Relaxed point defects in Ru2Ge3 (Pbcn)

Each is one defect in a periodic cell, named by the atoms that it adds and removes. Nearby atoms may have rearranged, and its site needn't be the most stable one. Unless it was free, the lattice is the bulk crystal's, which may come from another functional.

One interstitial Br atom (BrGe48Ru32), relaxed in r2SCAN with the lattice free:
81
Lattice="-0.0035 9.2781 5.7734 -0.0229 -9.2832 5.7811 11.573 0.0096 5.7509" pbc="T T T"
Ru 0.032 0.387 1.456
Ge 0.803 -2.051 2.697
Ge 4.005 -0.344 2.692
Ge 1.799 0.753 3.473
Ru 2.798 -1.791 4.303
Ru 5.813 -0.692 4.346
Ru 2.926 2.861 4.314
Ru -0.006 3.917 4.351
Ge 1.506 5.568 5.207
Ge 1.505 -3.713 5.255
Ge 4.371 1.072 5.262
Ge 0.854 -7.305 5.55
Ge 4.902 -2.54 5.617
Ge 0.872 2.181 5.781
Ge 6.738 2.633 6.09
Ge 7.577 -0.7 6.199
Ge 1.964 -0.601 6.224
Ge 3.769 -5.244 6.26
Ge 3.797 4.052 6.305
Br 4.952 6.927 6.927
Ru 2.857 -7.606 7.213
Ru 5.765 -4.175 7.245
Ru 0.001 -3.997 7.229
Ru 2.912 -2.894 7.156
Ru 8.677 -2.928 7.229
Ru 5.825 0.622 7.221
Ru 8.787 1.63 7.238
Ru 2.873 1.699 7.199
Ru 6.049 4.759 7.239
Ru 2.688 6.247 7.229
Ge 1.448 -5.713 8.106
Ge 4.015 -0.752 8.074
Ge 1.662 3.815 8.14
Ge 8.071 3.973 8.137
Ge 7.739 -5.215 8.221
Ge 9.603 -0.641 8.185
Ge 6.704 -2.075 8.3
Ge 4.919 -6.608 8.387
Ge 0.855 -2.01 8.394
Ge 4.957 2.682 8.368
Ge 10.7 1.982 8.893
Ge 6.736 6.515 9.02
Ge 3.549 -4.198 9.079
Ge 7.316 -8.332 9.21
Ge 9.989 -3.732 9.219
Ge 1.943 0.641 9.198
Ge 7.319 1.08 9.209
Ge 10.112 5.631 9.216
Ge 3.661 5.252 9.294
Ru 2.814 -1.796 10.021
Ru 5.824 -0.586 9.969
Ru 8.617 -6.4 10.142
Ru 11.555 -5.35 10.097
Ru 5.737 -5.122 10.142
Ru 8.728 -1.78 10.133
Ru 0.005 -0.479 10.125
Ru 11.531 -0.479 10.099
Ru 2.917 2.844 10.091
Ru 5.73 4.247 10.133
Ru 8.775 7.502 10.135
Ru 8.66 2.889 10.177
Ge 5.164 -2.803 10.308
Ge 9.658 -8.601 10.966
Ge 7.749 -3.997 11.031
Ge 4.277 0.967 10.97
Ge 7.805 5.225 11.043
Ge 9.599 0.633 11.05
Ge 10.672 -2.062 11.76
Ge 6.644 2.665 11.793
Ge 10.732 7.262 11.789
Ge 7.463 -0.788 12.035
Ge 9.995 -5.574 12.058
Ge 1.994 -0.696 12.061
Ge 9.916 3.757 12.119
Ru 8.679 -2.918 13.044
Ru 11.555 0.419 12.992
Ru 5.787 0.748 12.984
Ru 8.691 1.718 13.034
Ru 11.516 5.291 12.996
Ge 9.55 -0.638 13.925
Ge 10.685 2.102 14.55
